Relaxed crystal structures

Y5Ga2O2 (Imma), relaxed in r2SCAN:
{"group": "Imma", "cell": {"a": 6.619, "b": 18.245, "c": 6.584}, "sites": [["Y", "4c", 0.25, 0.25, 0.25], ["Y", "8g", 0.25, 0.0189, 0.25], ["Y", "8h", 0, 0.1379, 0.9101], ["Ga", "8h", 0, 0.1261, 0.4684], ["O", "4a", 0, 0, 0], ["O", "4e", 0, 0.25, 0.0184]]}

Y5Al2O2 (Imma), relaxed in r2SCAN:
{"group": "Imma", "cell": {"a": 6.669, "b": 18.411, "c": 6.693}, "sites": [["Y", "4c", 0.25, 0.25, 0.25], ["Y", "8g", 0.25, 0.0109, 0.25], ["Y", "8h", 0, 0.1366, 0.9332], ["Al", "8h", 0, 0.1228, 0.4782], ["O", "4a", 0, 0, 0], ["O", "4e", 0, 0.25, 0.027]]}

Sc5In2O2 (Imma), relaxed in r2SCAN:
{"group": "Imma", "cell": {"a": 6.279, "b": 17.352, "c": 6.313}, "sites": [["Sc", "4c", 0.25, 0.25, 0.25], ["Sc", "8g", 0.25, 0.0026, 0.25], ["Sc", "8h", 0, 0.1334, 0.9665], ["In", "8h", 0, 0.124, 0.4921], ["O", "4a", 0, 0, 0], ["O", "4e", 0, 0.25, 0.0365]]}

Sc5Ga2O2 (Imma), relaxed in r2SCAN:
{"group": "Imma", "cell": {"a": 6.098, "b": 17.004, "c": 6.135}, "sites": [["Sc", "4c", 0.25, 0.25, 0.25], ["Sc", "8g", 0.25, 0.0095, 0.25], ["Sc", "8h", 0, 0.1351, 0.9369], ["Ga", "8h", 0, 0.1225, 0.4815], ["O", "4a", 0, 0, 0], ["O", "4e", 0, 0.25, 0.0232]]}

Sc5Al2O2 (Imma), relaxed in r2SCAN:
{"group": "Imma", "cell": {"a": 6.183, "b": 17.155, "c": 6.205}, "sites": [["Sc", "4c", 0.25, 0.25, 0.25], ["Sc", "8g", 0.25, 0.0043, 0.25], ["Sc", "8h", 0, 0.1333, 0.9594], ["Al", "8h", 0, 0.122, 0.4871], ["O", "4a", 0, 0, 0], ["O", "4e", 0, 0.25, 0.0297]]}
